Relaxed surfaces of La3Si6N11 (P4bm)

Miller indices refer to the conventional cell with roughly a = 10.2 Å, c = 4.9 Å. A slab's termination, or an adsorbate's site, needn't be the most stable one. Unless it was free, the lattice is the bulk crystal's, which may come from another functional.

A (111) slab (30 La, 110 N and 60 Si atoms), relaxed in r2SCAN with the first 80 atoms held:
200
Lattice="11.2915 0 0 2.0831 11.0977 0 0 0 35.7611" pbc="T T F"
Si 3.504 5.406 13.941
N 6.236 7.59 13.934
Si 12.647 7.995 13.941
N 4.006 10.277 13.934
N 6.981 1.108 14.043
N 2.377 6.657 14.043
Si 3.337 0.073 14.429
Si 7.375 8.815 14.429
N 11.743 2.791 14.724
N 9.513 5.478 14.724
Si 8.108 2.043 14.88
Si 2.13 2.996 15.059
Si 10.025 7.089 15.059
N 4.602 5.304 15.27
La 4.161 8.137 15.273
N 12.749 9.093 15.27
N 6.339 9.945 15.335
N 2.826 1.426 15.367
N 8.61 8.063 15.367
La 0.439 0.364 15.775
La 7.126 5.913 15.775
N 9.206 1.15 15.868
N 7.432 3.287 15.868
La 10.036 3.642 16.384
N 2.483 3.865 16.572
N 10.944 7.276 16.572
Si 4.084 4.617 16.768
Si 11.979 8.711 16.768
Si 5.959 9.629 17.026
N 6.062 7.91 17.145
N 4.288 10.048 17.145
N 5.056 3.276 17.316
N 10.84 9.913 17.316
Si 8.688 0.536 17.398
Si 6.734 2.891 17.398
N 0.745 2.104 17.744
N 8.893 5.893 17.744
N 7.087 1.196 17.809
La 3.348 1.486 17.841
La 8.765 8.566 17.841
Si 1.421 3.677 17.965
N 4.153 5.862 17.958
Si 10.564 6.267 17.965
N 1.923 8.549 17.958
N 11.585 4.928 18.068
N 6.981 10.477 18.068
Si 5.292 7.087 18.453
Si 3.337 9.442 18.453
N 9.66 1.062 18.748
N 7.43 3.749 18.748
Si 6.025 0.315 18.904
Si 11.338 1.267 19.084
Si 7.941 5.361 19.084
N 2.519 3.576 19.294
La 2.078 6.409 19.298
N 10.666 7.365 19.294
N 6.527 6.335 19.391
N 4.256 8.216 19.36
N 2.826 10.795 19.391
La 5.043 4.184 19.799
La 11.73 9.733 19.799
N 5.349 1.559 19.893
N 9.206 10.519 19.893
La 7.952 1.914 20.408
N 11.691 2.136 20.597
N 8.861 5.548 20.597
Si 2.001 2.889 20.792
Si 9.896 6.983 20.792
Si 3.876 7.901 21.05
N 3.979 6.182 21.169
N 2.205 8.319 21.169
N 2.973 1.548 21.34
N 8.757 8.185 21.34
Si 4.651 1.163 21.422
Si 8.688 9.905 21.422
N 9.954 0.376 21.768
N 6.81 4.165 21.768
N 7.087 10.565 21.834
La 6.682 6.837 21.865
La 3.348 10.855 21.865
N 1.151 5.639 8.311
N 6.873 7.158 8.563
N 3.699 10.983 8.563
Si 2.548 1.207 8.891
Si 8.344 7.83 8.891
N 1.594 2.569 9.031
N 9.506 6.641 9.031
N 8.342 0.303 9.155
N 6.44 2.594 9.155
La 2.754 6.969 9.195
Si 7.884 1.857 9.397
Si 1.424 4.237 9.367
Si 11.114 6.167 9.367
La 10.799 0.83 9.645
La 7.413 4.912 9.645
N 4.914 5.709 9.746
N 1.913 9.325 9.746
N 3.958 1.063 9.777
Si 5.734 7.218 9.846
N 8.462 9.243 9.777
Si 3.547 9.853 9.846
N 9.094 2.862 9.896
N 4.679 8.567 9.918
N 11.189 4.599 10.08
Si 5.378 1.905 10.296
Si 9.551 10.483 10.296
N 2.534 4.673 10.681
N 11.747 7.177 10.681
Si 10.101 3.697 10.964
Si 4.238 4.771 11.01
Si 12.158 8.835 11.01
N 6.32 0.559 11.199
La 6.312 9.923 11.167
N 4.877 3.184 11.346
N 6.764 7.043 11.27
N 10.716 9.755 11.346
N 3.566 10.897 11.27
La 2.506 2.16 11.778
La 9.272 7.613 11.778
N 11.225 2.771 11.878
N 9.398 4.973 11.878
La 12.042 5.307 12.466
N 4.571 5.607 12.556
N 1.75 9.007 12.556
Si 6.175 6.352 12.744
Si 2.778 10.446 12.744
Si 5.977 0.275 12.953
N 4.293 0.687 13.099
N 8.154 9.641 13.099
N 10.823 0.503 13.363
Si 10.748 2.214 13.414
Si 8.763 4.606 13.414
N 7.095 4.995 13.363
N 2.808 3.839 13.715
N 10.979 7.601 13.715
N 9.162 2.917 13.805
La 5.423 3.217 13.821
La 10.85 10.285 13.821
Si 10.628 1.953 21.989
N 2.062 4.129 21.993
Si 8.481 4.544 21.991
N 11.126 6.806 21.994
N 9.51 3.214 22.106
N 4.911 8.74 22.084
Si 3.204 5.361 22.478
Si 12.544 7.72 22.487
N 5.341 2.018 22.783
N 9.646 10.434 22.788
Si 6.04 9.686 22.915
Si 5.869 3.624 23.111
Si 11.331 10.645 23.12
N 0.432 1.854 23.311
N 8.56 5.656 23.318
N 4.44 4.59 23.412
La 11.289 4.666 23.394
N 2.181 6.494 23.39
N 11.994 9.06 23.415
La 2.919 2.452 23.782
La 9.662 7.987 23.774
N 7.14 8.785 23.903
N 5.349 10.942 23.86
La 5.904 0.246 24.471
N 9.579 0.422 24.624
N 6.78 3.821 24.616
Si 11.213 1.131 24.814
Si 7.789 5.26 24.817
Si 1.837 6.183 25.09
N 1.956 4.469 25.226
N 11.479 6.652 25.25
N 2.929 10.833 25.259
N 6.599 6.44 25.385
Si 6.571 8.164 25.405
Si 4.619 10.535 25.362
N 4.99 8.827 25.712
La 4.587 5.039 25.833
N 4.819 2.5 25.937
N 11.424 2.385 25.979
N 9.07 5.213 25.979
La 12.411 9.151 26.006
N 9.943 9.869 25.973
Si 8.619 0.358 26.136
N 7.44 1.538 26.137
Si 6.511 2.918 26.145
N 2.94 6.956 26.127
N 3.148 0.372 26.643
Si 1.164 3.677 26.585
Si 10.553 5.986 26.568
Si 3.757 8.268 26.726
N 7.554 8.556 26.76
Si 3.535 1.947 26.851
Si 9.188 8.695 26.871
N 9.795 0.459 27.347
La 9.438 3.022 27.266
N 6.776 4.098 27.346
N 11.299 4.677 27.381
N 2.399 2.925 27.537
N 9.951 7.351 27.482
La 7.606 6.191 27.729
N 2.984 9.271 27.745
La 0.83 0.508 27.82
